Relaxed structures: F-43m TbNiSb(100) on Pm-3m SrTiO3(100)

4 cells of TbNiSb(100) on 5 of SrTiO3(100), with [01-1] along [012]; the film is strained by −2.3% and −2.3% in the plane and +1.3% along its normal. The learned potential PET-MAD placed the film on the substrate, for up to three pairs of terminations. DFT then relaxed up to 6 Å on each side of the interface, with the rest of the substrate held and the rest of the film rigid, and the same atoms of each slab alone.

The interface (28 Ni, 75 O, 28 Sb, 25 Sr, 28 Tb and 25 Ti atoms), relaxed in r2SCAN+rVV10:
209
Lattice="3.902 7.804 0 -7.804 3.902 0 0 0 56" pbc="T T F"
O -1.954 1.948 7.56
O -5.856 5.85 7.56
O -1.954 5.85 7.56
O 1.948 5.85 7.56
O -1.954 9.752 7.56
Sr -7.8 3.904 7.769
Sr -3.898 3.904 7.769
Sr 0.004 3.904 7.769
Sr -3.898 7.806 7.769
Sr 0.004 7.806 7.769
O -0.001 1.949 9.506
Ti -1.95 1.952 9.461
O -5.854 3.9 9.505
O -1.952 3.9 9.505
O 1.95 3.9 9.505
Ti -5.852 5.854 9.461
O -3.903 5.851 9.506
Ti -1.95 5.854 9.461
O -0.001 5.851 9.506
Ti 1.952 5.854 9.461
O -1.952 7.802 9.505
O 1.95 7.802 9.505
O -3.903 9.753 9.506
Ti -1.95 9.756 9.461
O -0.001 9.753 9.506
O -1.952 1.949 11.472
Sr -7.802 3.903 11.514
Sr -3.9 3.903 11.514
Sr 0.002 3.903 11.514
O -5.854 5.851 11.472
O -1.952 5.851 11.472
O 1.95 5.851 11.472
Sr -3.9 7.805 11.514
Sr 0.002 7.805 11.514
O -1.952 9.753 11.472
O -3.902 1.951 13.407
Ti -1.951 1.951 13.407
O 0 1.951 13.407
O -5.853 3.902 13.407
O -1.951 3.902 13.407
O 1.951 3.902 13.407
Ti -5.853 5.853 13.407
O -3.902 5.853 13.407
Ti -1.951 5.853 13.407
O 0 5.853 13.407
Ti 1.951 5.853 13.407
O -1.951 7.804 13.407
O 1.951 7.804 13.407
O -3.902 9.755 13.407
Ti -1.951 9.755 13.407
Sr 0 0 15.358
O -1.951 1.951 15.358
Sr -3.902 3.902 15.358
Sr 0 3.902 15.358
O -5.853 5.853 15.358
O -1.951 5.853 15.358
O 1.951 5.853 15.358
Sr -3.902 7.804 15.358
Sr 0 7.804 15.358
O -1.951 9.755 15.358
O -3.902 1.951 17.309
Ti -1.951 1.951 17.309
O 0 1.951 17.309
O -5.853 3.902 17.309
O -1.951 3.902 17.309
O 1.951 3.902 17.309
Ti -5.853 5.853 17.309
O -3.902 5.853 17.309
Ti -1.951 5.853 17.309
O 0 5.853 17.309
Ti 1.951 5.853 17.309
O -1.951 7.804 17.309
O 1.951 7.804 17.309
O -3.902 9.755 17.309
Ti -1.951 9.755 17.309
Sr 0 0 19.26
O -1.951 1.951 19.26
Sr -3.902 3.902 19.26
Sr 0 3.902 19.26
O -5.853 5.853 19.26
O -1.951 5.853 19.26
O 1.951 5.853 19.26
Sr -3.902 7.804 19.26
Sr 0 7.804 19.26
O -1.951 9.755 19.26
O -5.87 3.91 21.117
O 1.969 7.796 21.116
Ti -1.948 1.944 21.168
O -3.901 1.951 21.186
Ti -5.848 5.832 21.204
O -3.888 5.853 21.195
Ti -1.951 5.853 21.181
O -0.012 5.851 21.194
Ti 1.946 5.875 21.204
O -1.948 7.815 21.248
Ti -1.955 9.762 21.168
O 0.025 1.965 21.262
O -1.952 3.89 21.25
O -5.851 7.804 21.324
O -3.925 9.74 21.262
O -1.973 1.735 23.104
Sr -7.802 3.902 23.117
Sr -3.875 3.882 23.117
Sr -0.027 7.824 23.117
O -1.925 9.966 23.104
Sr 0.06 3.958 23.199
O -5.69 5.645 23.248
O -1.949 5.855 23.194
O 1.788 6.062 23.247
Sr -3.958 7.747 23.2
O -3.901 1.952 24.841
O 0.003 1.925 24.928
Ti -1.928 2.046 24.926
O -1.939 3.885 24.854
O 1.953 3.904 24.877
O -1.961 7.821 24.86
Ti -1.971 9.658 24.927
O -3.903 9.783 24.923
Ti -1.949 5.85 25.067
Ti -5.957 5.736 25.159
Ti 2.059 5.969 25.156
O -5.862 3.821 25.539
O -0.088 5.762 25.54
O -3.81 5.943 25.54
O 1.964 7.886 25.539
Ni -3.896 1.95 26.702
Ni -5.846 7.805 26.697
Tb -5.986 3.162 27.818
Tb -0.125 5.065 27.759
Tb -3.763 6.643 27.759
Tb 2.101 8.545 27.817
Sb 1.015 2.109 28.218
Sb -2.878 3.734 28.161
Sb -1.007 7.972 28.164
Sb -4.9 9.598 28.217
Ni -0.963 2.926 29.637
Ni -4.849 4.877 29.615
Ni 0.965 6.83 29.615
Ni -2.922 8.781 29.639
Sb -1.928 0.974 31.182
Sb -5.857 2.929 31.182
Sb -0.009 4.88 31.182
Sb -3.874 6.827 31.182
Tb -2.92 3.897 31.272
Tb -6.802 5.856 31.287
Tb 2.918 5.851 31.287
Tb -0.964 7.81 31.273
Ni -3.893 1.952 32.828
Ni -7.795 3.902 32.828
Ni -1.942 5.853 32.828
Ni -5.844 7.804 32.828
Tb -1.942 0.976 34.428
Tb -5.844 2.927 34.428
Sb -2.917 3.902 34.428
Tb 0.009 4.878 34.428
Sb -6.819 5.854 34.428
Tb -3.893 6.829 34.428
Sb -0.966 7.804 34.428
Sb -4.868 9.755 34.428
Ni -0.966 2.927 36.027
Ni -4.868 4.878 36.027
Ni 0.985 6.829 36.027
Ni -2.917 8.78 36.027
Sb -1.942 0.976 37.627
Sb -5.844 2.927 37.627
Tb -2.917 3.902 37.627
Sb 0.009 4.878 37.627
Tb -6.819 5.854 37.627
Sb -3.893 6.829 37.627
Tb -0.966 7.804 37.627
Tb -4.868 9.755 37.627
Ni -3.893 1.952 39.226
Ni -7.795 3.902 39.226
Ni -1.942 5.853 39.226
Ni -5.844 7.804 39.226
Tb -1.942 0.976 40.825
Tb -5.844 2.927 40.825
Sb -2.917 3.902 40.825
Tb 0.009 4.878 40.825
Sb -6.819 5.854 40.825
Tb -3.893 6.829 40.825
Sb -0.966 7.804 40.825
Sb -4.868 9.755 40.825
Ni -0.966 2.927 42.425
Ni -4.868 4.878 42.425
Ni 0.985 6.829 42.425
Ni -2.917 8.78 42.425
Sb -1.941 0.971 44.005
Sb -5.839 2.935 44.005
Tb -2.911 3.902 44.003
Sb 0.014 4.886 44.005
Tb -6.82 5.859 44.003
Sb -3.892 6.824 44.005
Tb -0.967 7.809 44.003
Tb -4.862 9.755 44.003
Ni -3.889 1.954 45.584
Ni -7.791 3.906 45.583
Ni -1.938 5.856 45.583
Ni -5.84 7.806 45.584
Sb 0.978 1.961 47.205
Tb -5.802 3.003 47.18
Sb -2.901 3.902 47.204
Tb 0.051 4.954 47.18
Tb -3.923 6.762 47.183
Sb -0.973 7.814 47.205
Tb 1.93 8.713 47.183
Sb -4.852 9.755 47.204
Ni -0.965 2.93 48.441
Ni -2.916 8.783 48.441

The strained slab of F-43m TbNiSb(100) alone (28 Ni, 28 Sb and 28 Tb atoms), relaxed in r2SCAN+rVV10:
84
Lattice="3.902 7.804 0 -7.804 3.902 0 0 0 35.84" pbc="T T F"
Ni -3.885 1.948 7.143
Ni -5.836 7.801 7.143
Sb -2.914 3.893 8.335
Sb -6.81 5.856 8.335
Sb -0.957 7.807 8.336
Sb -4.865 9.746 8.335
Tb -1.86 0.935 8.354
Tb -5.913 2.962 8.354
Tb -0.06 4.913 8.354
Tb -3.811 6.788 8.354
Ni -0.959 2.924 9.968
Ni -4.861 4.874 9.968
Ni 0.992 6.825 9.969
Ni -2.91 8.777 9.968
Sb -1.925 0.968 11.529
Sb -5.846 2.929 11.529
Tb -2.915 3.89 11.537
Sb 0.007 4.879 11.529
Tb -6.807 5.86 11.537
Sb -3.876 6.821 11.529
Tb -0.954 7.811 11.537
Tb -4.866 9.743 11.537
Ni -3.884 1.948 13.124
Ni -7.786 3.899 13.124
Ni -1.933 5.85 13.124
Ni -5.835 7.801 13.124
Tb -1.933 0.973 14.723
Tb -5.835 2.924 14.723
Sb -2.909 3.899 14.723
Tb 0.018 4.875 14.723
Sb -6.811 5.85 14.723
Tb -3.884 6.825 14.723
Sb -0.958 7.801 14.723
Sb -4.86 9.752 14.723
Ni -0.958 2.924 16.322
Ni -4.86 4.875 16.322
Ni 0.993 6.825 16.322
Ni -2.909 8.777 16.322
Sb -1.933 0.973 17.922
Sb -5.835 2.924 17.922
Tb -2.909 3.899 17.922
Sb 0.018 4.875 17.922
Tb -6.811 5.85 17.922
Sb -3.884 6.825 17.922
Tb -0.958 7.801 17.922
Tb -4.86 9.752 17.922
Ni -3.884 1.948 19.521
Ni -7.786 3.899 19.521
Ni -1.933 5.85 19.521
Ni -5.835 7.801 19.521
Tb -1.933 0.973 21.12
Tb -5.835 2.924 21.12
Sb -2.909 3.899 21.12
Tb 0.018 4.875 21.12
Sb -6.811 5.85 21.12
Tb -3.884 6.825 21.12
Sb -0.958 7.801 21.12
Sb -4.86 9.752 21.12
Ni -0.958 2.924 22.72
Ni -4.86 4.875 22.72
Ni 0.993 6.825 22.72
Ni -2.909 8.777 22.72
Sb -1.933 0.968 24.3
Sb -5.83 2.931 24.3
Tb -2.902 3.898 24.299
Sb 0.023 4.882 24.3
Tb -6.812 5.855 24.298
Sb -3.884 6.821 24.3
Tb -0.959 7.806 24.298
Tb -4.853 9.751 24.299
Ni -3.881 1.95 25.879
Ni -7.783 3.902 25.878
Ni -1.93 5.853 25.878
Ni -5.832 7.803 25.879
Tb -5.793 3 27.475
Sb -2.893 3.899 27.499
Tb 0.06 4.951 27.475
Sb -6.817 5.86 27.5
Tb -3.914 6.759 27.478
Sb -0.964 7.811 27.5
Tb 1.938 8.71 27.478
Sb -4.844 9.752 27.499
Ni -0.957 2.926 28.736
Ni -2.908 8.779 28.736

The interface (28 Ni, 75 O, 28 Sb, 25 Sr, 28 Tb and 25 Ti atoms), relaxed in r2SCAN+rVV10:
209
Lattice="3.902 7.804 0 -7.804 3.902 0 0 0 56" pbc="T T F"
O -3.856 1.98 7.325
O 0.046 1.979 7.325
O -5.815 3.937 7.319
O -1.913 3.937 7.319
O -3.856 5.881 7.325
O 0.046 5.881 7.325
O -5.815 7.839 7.319
O -1.913 7.839 7.319
O 1.989 7.839 7.319
O -3.856 9.783 7.325
Ti -2.012 1.904 7.413
Ti -5.914 5.806 7.413
Ti -2.012 5.806 7.413
Ti 1.89 5.806 7.413
Ti -2.012 9.708 7.413
Sr -3.937 3.886 9.153
Sr -0.035 3.886 9.153
Sr -3.937 7.787 9.153
Sr -0.035 7.787 9.153
Sr 3.867 7.787 9.153
O -1.932 1.957 9.254
O -5.834 5.859 9.254
O -1.932 5.859 9.254
O 1.97 5.859 9.254
O -1.932 9.761 9.254
Ti -1.994 1.948 11.221
O -3.88 1.952 11.204
O 0.022 1.952 11.204
O -5.825 3.902 11.205
O -1.923 3.902 11.205
Ti -5.896 5.85 11.221
Ti -1.994 5.85 11.221
Ti 1.908 5.85 11.221
O -3.88 5.854 11.204
O 0.022 5.854 11.204
O -5.825 7.804 11.205
O -1.923 7.804 11.205
O 1.979 7.804 11.205
O -3.88 9.756 11.204
Ti -1.994 9.752 11.221
Sr 0 0 13.143
O -1.951 1.951 13.143
Sr -3.902 3.902 13.143
Sr 0 3.902 13.143
O -5.853 5.853 13.143
O -1.951 5.853 13.143
O 1.951 5.853 13.143
Sr -3.902 7.804 13.143
Sr 0 7.804 13.143
O -1.951 9.755 13.143
O -3.902 1.951 15.094
Ti -1.951 1.951 15.094
O 0 1.951 15.094
O -5.853 3.902 15.094
O -1.951 3.902 15.094
O 1.951 3.902 15.094
Ti -5.853 5.853 15.094
O -3.902 5.853 15.094
Ti -1.951 5.853 15.094
O 0 5.853 15.094
Ti 1.951 5.853 15.094
O -1.951 7.804 15.094
O 1.951 7.804 15.094
O -3.902 9.755 15.094
Ti -1.951 9.755 15.094
Sr 0 0 17.045
O -1.951 1.951 17.045
Sr -3.902 3.902 17.045
Sr 0 3.902 17.045
O -5.853 5.853 17.045
O -1.951 5.853 17.045
O 1.951 5.853 17.045
Sr -3.902 7.804 17.045
Sr 0 7.804 17.045
O -1.951 9.755 17.045
O -3.902 1.951 18.996
Ti -1.951 1.951 18.996
O 0 1.951 18.996
O -5.853 3.902 18.996
O -1.951 3.902 18.996
O 1.951 3.902 18.996
Ti -5.853 5.853 18.996
O -3.902 5.853 18.996
Ti -1.951 5.853 18.996
O 0 5.853 18.996
Ti 1.951 5.853 18.996
O -1.951 7.804 18.996
O 1.951 7.804 18.996
O -3.902 9.755 18.996
Ti -1.951 9.755 18.996
O -1.907 1.944 20.937
Sr -3.869 3.839 20.92
Sr -0.035 3.926 20.915
O -2.011 5.852 20.937
Sr 0.011 7.832 20.93
Sr 3.85 7.774 20.927
Sr -3.86 7.855 20.9
O -1.96 9.78 20.916
O 1.974 5.811 20.952
O -5.838 5.895 20.994
O -1.936 3.908 22.829
Ti -5.853 5.84 22.812
O 0.028 5.851 22.801
O -1.964 7.798 22.849
O -3.906 1.963 22.874
O -5.867 3.927 22.925
Ti -1.927 5.838 22.896
Ti 1.935 5.876 22.946
O 1.951 7.823 22.926
O -3.923 9.74 22.864
Ti -1.977 9.756 22.945
Ti -1.954 1.993 23.007
O 0.043 1.955 23.038
O -3.933 5.831 23.091
O -5.845 7.746 23.092
Sr -3.868 7.828 24.686
Sr -0.015 7.912 24.704
Sr -4.012 3.855 24.794
Sr 0.041 3.898 24.821
O -1.712 5.846 24.764
Sr 3.879 7.806 24.781
O -2.011 9.718 24.782
O -2.022 2.083 24.865
O 1.954 5.902 24.877
O -5.915 5.441 25.564
Ni -2.004 6.049 26.488
Ni 1.907 5.994 26.737
Tb -5.967 5.23 27.708
Tb -1.981 3.154 28.212
Sb 2.846 8.016 28.207
Sb -0.992 10.054 28.218
Sb 0.912 4.183 28.311
Tb -0.173 7.068 28.327
Tb -3.877 9.023 28.295
Sb -3.099 5.994 28.564
Ni -2.987 11.002 29.814
Ni -4.967 7.123 29.888
Ni 0.934 9.055 29.874
Ni -1.035 5.103 29.966
Sb -5.92 5.146 31.389
Tb 2.886 8.06 31.443
Tb -1.036 10.035 31.443
Sb -2.002 3.173 31.462
Tb 0.925 4.16 31.497
Sb -0.054 7.097 31.487
Sb -3.955 9.047 31.456
Tb -2.998 6.117 31.561
Ni -0.054 2.213 33.061
Ni -3.956 4.164 33.061
Ni 1.897 6.115 33.061
Ni -2.005 8.066 33.061
Tb -2.005 3.189 34.66
Sb 0.921 4.164 34.66
Tb -5.907 5.14 34.66
Sb -2.981 6.115 34.66
Tb -0.054 7.091 34.66
Sb 2.872 8.066 34.66
Tb -3.956 9.042 34.66
Sb -1.03 10.017 34.66
Ni -1.03 5.14 36.26
Ni -4.932 7.091 36.26
Ni 0.921 9.042 36.26
Ni -2.981 10.993 36.26
Sb -2.005 3.189 37.859
Tb 0.921 4.164 37.859
Sb -5.907 5.14 37.859
Tb -2.981 6.115 37.859
Sb -0.054 7.091 37.859
Tb 2.872 8.066 37.859
Sb -3.956 9.042 37.859
Tb -1.03 10.017 37.859
Ni -0.054 2.213 39.458
Ni -3.956 4.164 39.458
Ni 1.897 6.115 39.458
Ni -2.005 8.066 39.458
Tb -2.005 3.189 41.058
Sb 0.921 4.164 41.058
Tb -5.907 5.14 41.058
Sb -2.981 6.115 41.058
Tb -0.054 7.091 41.058
Sb 2.872 8.066 41.058
Tb -3.956 9.042 41.058
Sb -1.03 10.017 41.058
Ni -1.03 5.14 42.657
Ni -4.932 7.091 42.657
Ni 0.921 9.042 42.657
Ni -2.981 10.993 42.657
Sb -2.005 3.184 44.238
Tb 0.92 4.17 44.235
Sb -5.902 5.148 44.237
Tb -2.974 6.114 44.236
Sb -0.049 7.099 44.237
Tb 2.879 8.066 44.236
Sb -3.956 9.037 44.238
Tb -1.031 10.023 44.235
Ni -0.051 2.216 45.815
Ni -3.953 4.166 45.816
Ni 1.9 6.117 45.816
Ni -2.002 8.069 45.815
Tb -2.036 3.122 47.416
Sb 0.915 4.174 47.437
Tb -5.865 5.216 47.412
Sb -2.965 6.115 47.436
Tb -0.012 7.167 47.412
Sb 2.888 8.066 47.436
Tb -3.987 8.975 47.416
Sb -1.036 10.027 47.437
Ni -1.029 5.143 48.673
Ni -2.98 10.995 48.673
